Relaxed point defects in NaHoSe2 (R-3m)

Each is one defect in a periodic cell, named by the atoms that it adds and removes. Nearby atoms may have rearranged, and its site needn't be the most stable one. Unless it was free, the lattice is the bulk crystal's, which may come from another functional.

One interstitial H atom (HHo12Na12Se24, charge +1), loosely relaxed in r2SCAN+rVV10:
49
Lattice="-8.1669 2.3576 -6.8602 -2.0417 -8.2515 -6.8602 -10.2086 1.1788 6.8602" pbc="T T T"
Ho -10.175 -3.442 -10.395
Se -6.175 -5.907 -8.725
Se -12.217 -2.386 -8.707
Se -8.186 -2.367 -8.699
Se -10.271 -5.903 -8.631
Na -16.296 -4.686 -6.909
Na -10.216 -1.185 -6.873
Na -12.333 -4.702 -6.77
Na -8.124 -4.664 -6.817
Se -18.371 -3.504 -5.073
Se -12.293 -0.012 -5.067
Se -8.17 0.023 -5.056
Se -8.176 -7.068 -5.043
Se -4.06 -7.068 -5.024
Se -14.313 -3.53 -5.018
Se -10.218 -3.53 -5.04
Se -6.108 -3.515 -5.02
Ho -6.014 1.171 -3.646
Ho -8.177 -2.346 -3.459
Ho -10.288 1.137 -3.528
Ho -14.276 -5.88 -3.412
Ho -10.201 -5.88 -3.431
Ho -6.123 -5.889 -3.446
Ho -16.329 -2.35 -3.414
Ho -12.263 -2.361 -3.437
Ho -4.081 -2.346 -3.415
Ho -14.305 1.188 -3.428
Se -10.203 -1.153 -1.865
Se -6.16 -1.074 -1.858
Se -12.224 2.36 -1.861
Se -12.248 -4.699 -1.83
Se -8.153 -4.689 -1.849
Se -14.288 -1.172 -1.835
Se -2.054 -1.169 -1.825
Se -16.325 2.373 -1.825
H -7.319 1.114 -1.63
Na -12.26 -7.057 -0.03
Na -14.305 -3.528 -0.02
Na -10.2 -3.504 -0.034
Na -6.147 -3.54 -0.008
Na -16.33 -0.012 -0.032
Na -12.215 0.01 -0.047
Na -4.087 0.022 -0.009
Na -8.259 -0.128 0.146
Se -12.251 -2.312 1.818
Se -14.231 1.156 1.772
Se -10.217 1.183 1.849
Se -8.182 -2.372 1.857
Ho -10.203 -1.158 3.461
